Relaxed structures: C2/c Pd5B2(100) on R-3 ZnPdF6(01-12)

1 cell of Pd5B2(100) on 1 of ZnPdF6(01-12), with [010] along [2-1-10]; the film is strained by −2.0% and −2.4% in the plane and +2.8% along its normal. The learned potential PET-MAD placed the film on the substrate, for up to three pairs of terminations. DFT then relaxed up to 6 Å on each side of the interface, with the rest of the substrate held and the rest of the film rigid, and the same atoms of each slab alone.

The interface (8 B, 36 F, 26 Pd and 6 Zn atoms), relaxed in r2SCAN+rVV10:
76
Lattice="4.8644 0 0 0 5.3466 0 0 0 48" pbc="T T F"
F 0.698 2.516 6.768
F 3.981 0.674 7.911
F 3.308 3.334 7.923
Pd 4.851 2.309 8.471
Zn 2.501 4.956 8.665
F 1.531 1.282 8.997
F 0.833 3.961 9.009
F 4.111 2.07 10.284
F 3.252 4.756 10.457
F 0.893 0.148 11.571
F 1.63 2.868 11.597
Zn 4.852 1.846 12.134
Pd 2.436 4.516 12.178
F 3.228 0.827 12.727
F 3.995 3.555 12.743
F 1.665 4.279 13.916
F 0.767 1.618 14.008
F 3.301 2.342 15.18
F 4.069 5.07 15.197
Pd 0 1.382 15.754
Zn 2.432 4.055 15.754
F 1.563 0.421 16.327
F 0.796 3.04 16.311
F 4.097 1.145 17.5
F 3.2 3.83 17.592
F 1.636 1.936 18.781
F 0.869 4.555 18.765
Zn 0 0.921 19.339
Pd 2.432 3.594 19.339
F 3.995 2.634 19.912
F 3.228 5.253 19.896
F 1.665 3.358 21.085
F 0.767 0.697 21.177
F 3.301 1.421 22.35
F 4.069 4.149 22.366
Pd 4.85 0.454 22.915
Zn 2.446 3.119 22.95
F 0.793 2.104 23.495
F 1.521 4.815 23.505
F 4.069 0.162 24.647
F 3.159 2.942 24.769
Zn 4.463 3.838 25.801
F 0.515 2.106 26.24
F 1.28 4.751 26.202
Pd 2.094 1.09 26.758
F 3.681 5.323 27.279
F 2.992 2.724 27.43
F 0.555 3.519 28.325
Pd 3.843 0.195 29.46
B 0.04 3.539 29.536
Pd 2.875 2.859 29.618
B 2.111 0.976 30.083
Pd 0.494 2.018 30.928
Pd 1.203 4.689 30.959
Pd 3.667 3.975 32.04
Pd 2.924 1.284 32.07
B 4.283 2.416 33.316
B 2.366 5.056 33.367
Pd 0.431 0.523 33.519
Pd 1.341 3.189 33.519
Pd 2.979 1.298 34.795
Pd 3.679 3.972 34.797
Pd 0.441 2.046 36.071
Pd 1.355 4.719 36.073
B 4.29 0.178 36.277
B 2.369 2.851 36.276
Pd 2.967 1.276 37.535
Pd 3.691 3.949 37.536
Pd 0.54 0.525 38.54
Pd 1.253 3.198 38.538
B 1.784 1.664 39.937
B 0.002 4.337 39.933
Pd 3.755 2.479 40.008
Pd 2.895 5.152 40.013
Pd 0.5 0.582 41.247
Pd 1.279 3.257 41.245

The strained slab of C2/c Pd5B2(100) alone (8 B and 20 Pd atoms), relaxed in r2SCAN+rVV10:
28
Lattice="4.8644 0 0 0 5.3466 0 0 0 25.6" pbc="T T F"
Pd 3.861 0.155 6.963
Pd 2.747 2.828 6.964
B 2.055 0.942 7.431
B 4.553 3.616 7.432
Pd 0.468 1.952 8.314
Pd 1.276 4.625 8.314
Pd 2.887 1.238 9.471
Pd 3.721 3.911 9.472
B 4.274 2.363 10.798
B 2.334 5.036 10.797
Pd 0.399 0.483 10.881
Pd 1.344 3.156 10.881
Pd 2.954 1.271 12.207
Pd 3.653 3.945 12.21
Pd 0.416 2.019 13.483
Pd 1.33 4.692 13.486
B 4.265 0.151 13.69
B 2.344 2.824 13.688
Pd 2.941 1.249 14.948
Pd 3.666 3.922 14.948
Pd 0.514 0.498 15.952
Pd 1.227 3.171 15.95
B 1.759 1.637 17.349
B 4.841 4.31 17.345
Pd 3.729 2.452 17.421
Pd 2.87 5.125 17.425
Pd 0.475 0.554 18.66
Pd 1.253 3.23 18.658

The interface (8 B, 36 F, 26 Pd and 6 Zn atoms), relaxed in r2SCAN+rVV10:
76
Lattice="4.8644 0 0 0 5.3466 0 0 0 48" pbc="T T F"
F 0.698 2.516 6.706
F 3.981 0.674 7.849
F 3.308 3.334 7.861
Pd 4.851 2.309 8.409
Zn 2.501 4.956 8.602
F 1.531 1.282 8.935
F 0.833 3.961 8.947
F 4.111 2.07 10.222
F 3.252 4.756 10.394
F 0.893 0.148 11.509
F 1.63 2.868 11.535
Zn 4.852 1.846 12.072
Pd 2.436 4.516 12.116
F 3.228 0.827 12.665
F 3.995 3.555 12.681
F 0.767 1.618 13.945
F 1.665 4.279 13.853
F 3.301 2.342 15.118
F 4.069 5.07 15.134
Pd 0 1.382 15.692
Zn 2.432 4.055 15.692
F 0.796 3.04 16.249
F 1.563 0.421 16.265
F 4.097 1.145 17.438
F 3.2 3.83 17.53
F 1.636 1.936 18.719
F 0.869 4.555 18.703
Zn 0 0.921 19.276
Pd 2.432 3.594 19.276
F 3.995 2.634 19.85
F 3.228 5.253 19.834
F 1.665 3.358 21.023
F 0.767 0.697 21.115
F 3.301 1.421 22.288
F 4.069 4.149 22.304
Pd 4.86 0.459 22.849
Zn 2.447 3.125 22.907
F 0.807 2.102 23.428
F 1.537 4.822 23.456
F 4.034 0.245 24.572
F 3.234 2.901 24.736
F 1.795 0.768 25.952
F 0.854 3.496 26.076
Zn 0.1 5.2 26.223
Pd 2.597 2.482 26.539
F 4.297 1.328 27.32
F 3.505 4.156 27.309
F 1.938 2.146 28.329
Pd 4.863 1.613 29.439
Pd 4.03 4.274 29.441
B 3.535 0.542 30.649
B 0.488 3.212 30.698
Pd 2.433 2.378 30.904
Pd 1.587 5.055 30.868
Pd 4.79 1.618 32.142
Pd 4.093 4.296 32.137
Pd 2.467 0.851 33.424
Pd 1.546 3.529 33.42
B 0.548 0.065 33.638
B 3.467 2.739 33.62
Pd 4.787 1.642 34.882
Pd 4.081 4.314 34.881
Pd 2.355 2.414 35.895
Pd 1.647 5.087 35.894
B 1.039 1.301 37.15
B 2.961 3.974 37.15
Pd 3.988 0.496 37.391
Pd 0.013 3.169 37.392
Pd 2.339 2.402 38.628
Pd 1.663 5.076 38.63
Pd 4.857 1.629 39.995
Pd 4.007 4.302 39.998
B 2.915 0.796 40.109
B 1.083 3.47 40.103
Pd 2.415 2.411 41.335
Pd 1.577 5.083 41.338

The strained slab of C2/c Pd5B2(100) alone (8 B and 20 Pd atoms), relaxed in r2SCAN+rVV10:
28
Lattice="4.8644 0 0 0 5.3466 0 0 0 25.6" pbc="T T F"
Pd 4.86 1.534 6.857
Pd 4.038 4.208 6.857
B 3.511 0.478 8.071
B 0.524 3.152 8.068
Pd 2.447 2.328 8.245
Pd 1.588 5.001 8.244
Pd 4.784 1.565 9.558
Pd 4.117 4.238 9.558
Pd 2.467 0.78 10.813
Pd 1.571 3.454 10.813
B 3.486 2.664 11.03
B 0.551 5.338 11.029
Pd 4.805 1.563 12.294
Pd 4.099 4.235 12.294
Pd 2.373 2.335 13.307
Pd 1.665 5.008 13.307
B 1.058 1.222 14.562
B 2.979 3.895 14.562
Pd 4.006 0.417 14.803
Pd 0.032 3.09 14.805
Pd 2.357 2.323 16.04
Pd 1.681 4.997 16.042
Pd 0.011 1.55 17.408
Pd 4.025 4.223 17.411
B 2.934 0.717 17.522
B 1.101 3.391 17.516
Pd 2.433 2.332 18.748
Pd 1.596 5.004 18.75

The interface (8 B, 36 F, 26 Pd and 6 Zn atoms), relaxed in r2SCAN+rVV10:
76
Lattice="4.8644 0 0 0 5.3466 0 0 0 48" pbc="T T F"
F 0.698 2.516 6.79
F 3.981 0.674 7.933
F 3.308 3.334 7.945
Pd 4.851 2.309 8.493
Zn 2.501 4.956 8.686
F 1.531 1.282 9.019
F 0.833 3.961 9.03
F 4.111 2.07 10.306
F 3.252 4.756 10.478
F 0.893 0.148 11.592
F 1.63 2.868 11.619
Zn 4.852 1.846 12.156
Pd 2.436 4.516 12.2
F 3.228 0.827 12.748
F 3.995 3.555 12.764
F 1.665 4.279 13.937
F 0.767 1.618 14.029
F 3.301 2.342 15.202
F 4.069 5.07 15.218
Pd 0 1.382 15.776
Zn 2.432 4.055 15.776
F 1.563 0.421 16.349
F 0.796 3.04 16.333
F 4.097 1.145 17.522
F 3.2 3.83 17.614
F 1.636 1.936 18.803
F 0.869 4.555 18.787
Zn 0 0.921 19.36
Pd 2.432 3.594 19.36
F 3.995 2.634 19.934
F 3.228 5.253 19.918
F 1.665 3.358 21.107
F 0.767 0.697 21.199
F 3.301 1.421 22.372
F 4.069 4.149 22.388
Pd 4.86 0.458 22.929
Zn 2.448 3.125 22.987
F 0.814 2.094 23.515
F 1.531 4.818 23.537
F 4.037 0.23 24.651
F 3.265 2.887 24.812
F 1.789 0.74 26.047
F 0.915 3.481 26.134
Zn 0.102 5.181 26.295
Pd 2.617 2.476 26.608
F 4.285 1.374 27.348
F 3.562 4.152 27.405
F 1.943 2.155 28.39
Pd 0.039 1.458 29.501
Pd 4.142 4.14 29.531
Pd 2.565 0.702 30.836
Pd 1.671 3.382 30.827
B 0.571 5.255 30.812
B 3.662 2.574 30.865
Pd 0.077 1.458 32.209
Pd 4.204 4.133 32.222
Pd 2.521 2.188 33.268
Pd 1.761 4.859 33.269
B 1.188 1.112 34.509
B 3.102 3.79 34.505
Pd 4.133 0.298 34.74
Pd 0.153 2.969 34.741
Pd 2.492 2.223 36.005
Pd 1.793 4.897 36.002
Pd 0.177 1.439 37.306
Pd 4.107 4.112 37.307
B 3.102 0.639 37.424
B 1.181 3.314 37.416
Pd 2.557 2.181 38.729
Pd 1.722 4.854 38.729
Pd 4.156 0.205 39.893
Pd 0.122 2.878 39.891
B 3.376 1.859 40.764
B 0.903 4.53 40.762
Pd 1.571 1.059 41.272
Pd 2.709 3.733 41.273

The strained slab of C2/c Pd5B2(100) alone (8 B and 20 Pd atoms), relaxed in r2SCAN+rVV10:
28
Lattice="4.8644 0 0 0 5.3466 0 0 0 25.6" pbc="T T F"
Pd 0.119 1.433 6.916
Pd 4.204 4.107 6.916
Pd 2.605 0.661 8.176
B 3.69 2.529 8.217
Pd 1.718 3.334 8.176
B 0.633 5.202 8.217
Pd 0.087 1.401 9.62
Pd 4.236 4.074 9.62
Pd 2.53 2.147 10.637
Pd 1.794 4.821 10.637
B 1.201 1.069 11.879
B 3.123 3.743 11.879
Pd 4.151 0.254 12.123
Pd 0.174 2.927 12.125
Pd 2.512 2.178 13.375
Pd 1.813 4.852 13.373
Pd 0.197 1.394 14.677
Pd 4.126 4.066 14.678
B 3.122 0.594 14.794
B 1.2 3.268 14.787
Pd 2.576 2.136 16.1
Pd 1.741 4.808 16.1
Pd 4.176 0.16 17.264
Pd 0.142 2.832 17.262
B 3.396 1.814 18.135
B 0.923 4.484 18.133
Pd 1.591 1.014 18.643
Pd 2.729 3.688 18.644
